Relaxed structures: HfNbRh6

One point defect at a time was put into HfNbRh6: Rh vacancy (site 2 of 2); Nb-on-Rh antisite (site 2 of 2). The perfect cell has 32 atoms. Its lattice was held, and the atoms relaxed.

HfNbRh6 (P4/mmm), relaxed in r2SCAN+D3(BJ)-ATM:
{"group": "P4/mmm", "cell": {"a": 5.493, "c": 3.876}, "sites": [["Hf", "1a", 0, 0, 0], ["Nb", "1c", 0.5, 0.5, 0], ["Rh", "2f", 0, 0.5, 0], ["Rh", "4k", 0.2539, 0.2539, 0.5]]}

A neutral Rh vacancy (site 2 of 2) in HfNbRh6 (P4/mmm), 32-atom cell, relaxed in r2SCAN:
{"group": "Imm2", "cell": {"a": 7.785, "b": 15.54, "c": 7.785}, "sites": [["Hf", "4d", 0, 0.1209, 0.0065], ["Hf", "4d", 0, 0.3746, 0.0015], ["Nb", "4d", 0, 0.1244, 0.4979], ["Nb", "4d", 0, 0.3735, 0.4981], ["Rh", "2a", 0, 0, 0.7466], ["Rh", "2b", 0, 0.5, 0.2512], ["Rh", "2b", 0, 0.5, 0.7459], ["Rh", "4c", 0.2411, 0.5, 0.4992], ["Rh", "4c", 0.2435, 0, 0.4953], ["Rh", "4d", 0, 0.2484, 0.2535], ["Rh", "4d", 0, 0.2488, 0.7455], ["Rh", "8e", 0.2473, 0.2505, 0.5002], ["Rh", "8e", 0.2489, 0.3761, 0.7509], ["Rh", "8e", 0.2491, 0.1255, 0.7507]]}

A neutral Rh vacancy (site 2 of 2) in HfNbRh6 (P4/mmm), 32-atom cell, relaxed in PBEsol:
{"group": "Imm2", "cell": {"a": 7.742, "b": 15.456, "c": 7.742}, "sites": [["Hf", "4d", 0, 0.1207, 0.0069], ["Hf", "4d", 0, 0.3746, 0.0015], ["Nb", "4d", 0, 0.1243, 0.4978], ["Nb", "4d", 0, 0.3736, 0.4983], ["Rh", "2a", 0, 0, 0.7464], ["Rh", "2b", 0, 0.5, 0.2513], ["Rh", "2b", 0, 0.5, 0.7458], ["Rh", "4c", 0.241, 0.5, 0.4992], ["Rh", "4c", 0.2439, 0, 0.4953], ["Rh", "4d", 0, 0.2485, 0.2536], ["Rh", "4d", 0, 0.2487, 0.7456], ["Rh", "8e", 0.2473, 0.2505, 0.5001], ["Rh", "8e", 0.2486, 0.376, 0.7508], ["Rh", "8e", 0.249, 0.1255, 0.7506]]}

A neutral Nb-on-Rh antisite (site 2 of 2) in HfNbRh6 (P4/mmm), 32-atom cell, relaxed in r2SCAN:
{"group": "Imm2", "cell": {"a": 7.785, "b": 15.54, "c": 7.785}, "sites": [["Hf", "4d", 0, 0.132, 0.9859], ["Hf", "4d", 0, 0.3768, 0.9987], ["Nb", "2a", 0, 0, 0.255], ["Nb", "4d", 0, 0.1327, 0.5166], ["Nb", "4d", 0, 0.3765, 0.5009], ["Rh", "2a", 0, 0, 0.7481], ["Rh", "2b", 0, 0.5, 0.2554], ["Rh", "2b", 0, 0.5, 0.745], ["Rh", "4c", 0.2376, 0, 0.5015], ["Rh", "4c", 0.2472, 0, 0.9992], ["Rh", "4d", 0, 0.2505, 0.254], ["Rh", "4d", 0, 0.2516, 0.7453], ["Rh", "8e", 0.2413, 0.1252, 0.2489], ["Rh", "8e", 0.246, 0.2496, 0.5], ["Rh", "8e", 0.2474, 0.3753, 0.2493]]}

A neutral Nb-on-Rh antisite (site 2 of 2) in HfNbRh6 (P4/mmm), 32-atom cell, relaxed in PBEsol:
{"group": "Imm2", "cell": {"a": 7.742, "b": 15.456, "c": 7.742}, "sites": [["Hf", "4d", 0, 0.1313, 0.9873], ["Hf", "4d", 0, 0.3765, 0.9988], ["Nb", "2a", 0, 0, 0.2551], ["Nb", "4d", 0, 0.1317, 0.5148], ["Nb", "4d", 0, 0.3762, 0.5007], ["Rh", "2a", 0, 0, 0.7478], ["Rh", "2b", 0, 0.5, 0.2551], ["Rh", "2b", 0, 0.5, 0.7452], ["Rh", "4c", 0.239, 0, 0.5015], ["Rh", "4c", 0.2485, 0, 0.9991], ["Rh", "4d", 0, 0.2503, 0.254], ["Rh", "4d", 0, 0.2509, 0.7453], ["Rh", "8e", 0.2428, 0.1253, 0.2489], ["Rh", "8e", 0.2459, 0.2497, 0.5], ["Rh", "8e", 0.2476, 0.3753, 0.2494]]}

A neutral Nb-on-Rh antisite (site 2 of 2) in HfNbRh6 (P4/mmm), 32-atom cell, relaxed in r2SCAN+D3(BJ)-ATM:
{"group": "Imm2", "cell": {"a": 7.768, "b": 15.505, "c": 7.768}, "sites": [["Hf", "4d", 0, 0.1232, 0.9987], ["Hf", "4d", 0, 0.368, 0.9859], ["Nb", "2b", 0, 0.5, 0.2546], ["Nb", "4d", 0, 0.1236, 0.5008], ["Nb", "4d", 0, 0.3675, 0.5164], ["Rh", "2a", 0, 0, 0.2553], ["Rh", "2a", 0, 0, 0.7451], ["Rh", "2b", 0, 0.5, 0.7482], ["Rh", "4c", 0.2378, 0.5, 0.5016], ["Rh", "4c", 0.2471, 0.5, 0.9992], ["Rh", "4d", 0, 0.2484, 0.7454], ["Rh", "4d", 0, 0.2495, 0.2539], ["Rh", "8e", 0.2415, 0.3748, 0.2489], ["Rh", "8e", 0.2461, 0.2504, 0.5], ["Rh", "8e", 0.2473, 0.1247, 0.2493]]}
